Computed properties of Hf6MnAs2 (P-62m)

Hf6MnAs2 was modelled from Sc6MnAs2 (P-62m; itself a constructed crystal) by replacing Sc by Hf.

How was it computed?
r2SCAN: meta-GGA DFT (VASP), gave the structure
HSE06: hybrid DFT (VASP), at the r2SCAN geometry
PBEsol: plane-wave DFT (VASP), relaxed for itself

Computing times, on virtual CPUs of a shared Intel Xeon server
Method | k-points | One run
r2SCAN (VASP) | 5×5×8 | not given
r2SCAN (GPAW) | 5×5×8 | 2.5 min on 8 CPUs
PBEsol (VASP) | 5×5×8 | not given
mBEEF (VASP) | 5×5×8 | not given
r2SCAN+rVV10 (VASP) | 5×5×8 | not given
HSE06 (VASP) | 6×6×8 | not given
PBEsol+DMFT (w2dynamics) | 10×6×6 | not given
One run is the wall time to compute the 9-atom cell from scratch, at fixed geometry with those k-points, plus any analysis of its bands, orbitals and charges, which differs between methods. HSE06 (VASP) takes its exact exchange from every second k-point along each axis. DMFT's k-points and times are for primitive cells, which can have fewer atoms, and one run covers its bands and all the iterations of its loop.

r2SCAN tends to overstate a metal's moments. The formation energy's elemental references include antiferromagnetic fcc Mn. HSE06 tends to make a metal's bands too wide and its moments too large, so a GGA is often nearer to measurement. The density of states is a broadened average over interpolated bands, and can be 20% or more from the value at the Fermi level itself. The spins were started parallel, and another order may lie lower.

Where are the atoms?
The crystal is hexagonal (P-62m). Its primitive cell in POSCAR format:
Hf6MnAs2
1.0
7.3813 0 0
-3.6906 6.3924 0
0 0 3.6022
Hf Mn As
6 1 2
Direct
0.4089 0 0
0.5911 0.5911 0
0 0.4089 0
0.7517 0 0.5
0.2483 0.2483 0.5
0 0.7517 0.5
0 0 0
0.3333 0.6667 0.5
0.6667 0.3333 0.5

What does the calculation predict?
Property | Method and value
Formation energy (eV/atom) | r2SCAN gives −0.627, PBEsol gives −0.640
Spin moment per atom (μB) | r2SCAN gives 0.26, HSE06 gives 0.35, PBEsol gives 0.13
Volume per atom (Å³) | r2SCAN gives 18.89, PBEsol gives 18.26
Density of states at E_F (states/eV per atom) | r2SCAN gives 0.64, HSE06 gives 0.34, PBEsol gives 0.82

It has no band gap in r2SCAN, and the states at the Fermi level are mainly Hf d. It has none in HSE06 either. With 7×7×11 k-points in place of 5×5×8, r2SCAN gives a spin moment per atom of 0.29 μB. Dynamical mean-field theory (PBEsol+DMFT in w2dynamics; U = 6 eV and J = 0.76 eV on Mn d; a static U of 2 eV on As p) describes the paramagnet at 600 K. Such results depend on U and J, and some true Mott insulators stay metals. The paramagnet is a Fermi liquid. It has a mass enhancement of 1.2 and unscreened d moments of up to 0.8 μB.

What is known of its stability?
At 0 K, the machine-learned potential PET-OMat-S finds no imaginary vibration in a supercell of 18 atoms.